Crystal record: K3WO4F (P-43m)

K3WO4F was derived from Tl3TeO4F (P-43m; itself a constructed crystal) by replacing Tl by K, then replacing Te by W.

VASP relaxed the cell in HSE06, with PBE PAW potentials (O, F, K_sv, W_sv), a 520 eV cutoff, Gaussian smearing of 0.02 eV, 25% exact exchange screened at 0.2 1/Å, and energies, forces and stresses corrected to twice the k-points along each axis by r2SCAN's change. That geometry also served for MS2 (GPAW). A copy was also relaxed with r2SCAN (VASP) and the machine-learned potential PET-OMat-S.

Computing times, on virtual CPUs of a shared Intel Xeon server
Method | k-points | One run
HSE06 (VASP) | 3×3×3 | not given
r2SCAN (VASP) | 5×5×5 | not given
MS2 (GPAW) | 5×5×5 | 4.3 min on 2 CPUs
TASK (VASP) | 5×5×5 | not given
HSEsol (VASP) | 3×3×3 | not given
HSE06+BSE (VASP) | 4×4×4 | not given
PET-OMat-S | n/a | under 1 s on 1 CPU
One run is the wall time to compute the 9-atom cell from scratch, at fixed geometry with those k-points, plus any analysis of its bands, orbitals and charges, which differs between methods. Semilocal runs correct the energies, forces and stresses of HSE06 (VASP) and HSEsol (VASP) for a coarse k-mesh, and a single run's time leaves them out. The time of a method with +BSE in its name includes its semilocal bands and screening, but not the run whose gap it borrows.

Spin-orbit coupling is left out of the properties listed below, though the crystal holds W. The HSE06 k-mesh is coarse, which can put its gap about 0.05 eV off.

{"space_group": "P-43m (No. 215)", "abc_angstrom": [5.695, 5.695, 5.695], "angles": [90, 90, 90], "sites": [["O", "4e", 0.1804, 0.1804, 0.1804], ["F", "1b", 0.5, 0.5, 0.5], ["W", "1a", 0, 0, 0], ["K", "3c", 0, 0.5, 0.5]]}

K has 2 F at 2.85 and 4 O at 2.77 Å; W has 4 O at 1.78 Å.

Band gap (eV): HSE06 gives 6.34, r2SCAN gives 5.13, MS2 gives 4.86
Formation energy (eV/atom): HSE06 gives −2.315, r2SCAN gives −2.463
Volume per atom (Å³): HSE06 gives 20.52, r2SCAN gives 19.98, PET-OMat-S gives 21.14
Bulk modulus (GPa): PET-OMat-S gives 26
Harmonic-mean electron mass (m_e): HSE06 gives 0.622, r2SCAN gives 0.626, MS2 gives 0.627

In HSE06 the conduction edge is mainly O s and K s. Excitons were added by the Bethe-Salpeter equation (HSE06+BSE, in VASP), on PBEsol bands moved rigidly to the gap of HSE06. In tests, such excitons' binding energies lay up to 35% above those of published calculations. The ions are held still. In a polar crystal their screening weakens the real binding, at times severalfold if it is well under 1 eV. The equation's k-mesh and limited bands can put its refractive index 5% off, or 10% near the absorption edge. HSE06's gap is often 1 to 3 eV too narrow in a wide-gap crystal, and about 1 eV in a thin film, which puts the excitons too low by as much, and an index up to 15% too high. In HSE06+BSE, the lowest direct exciton's binding energy is 2.54 eV, the lowest bright exciton's energy is 4.07 eV and the mean refractive index at 589 nm is 1.63. The binding energy counts from the smallest direct gap, and that exciton is dark or weak.

At 0 K, PET-OMat-S finds no imaginary vibration in a supercell of 72 atoms.